Relaxed structures: Ba0.5Pb0.5ZrO3/PbHfO3 on Ba0.5Pb0.5ZrO3(001)

Each layer is strained to the substrate's lattice, and an alloy is one ordered cell. In a superlattice, the layers' middles were held while the interfaces relaxed.

Bulk PbHfO3, strained in its (001) plane, started from a⁻a⁻c⁻ tilts (PbHfO3), relaxed in r2SCAN:
{"group": "Imma", "cell": {"a": 5.896, "b": 8.116, "c": 5.896}, "sites": [["Hf", "4a", 0, 0, 0], ["O", "4e", 0, 0.25, 0.0695], ["O", "8g", 0.25, 0.0415, 0.75], ["Pb", "4e", 0, 0.25, 0.5184]]}
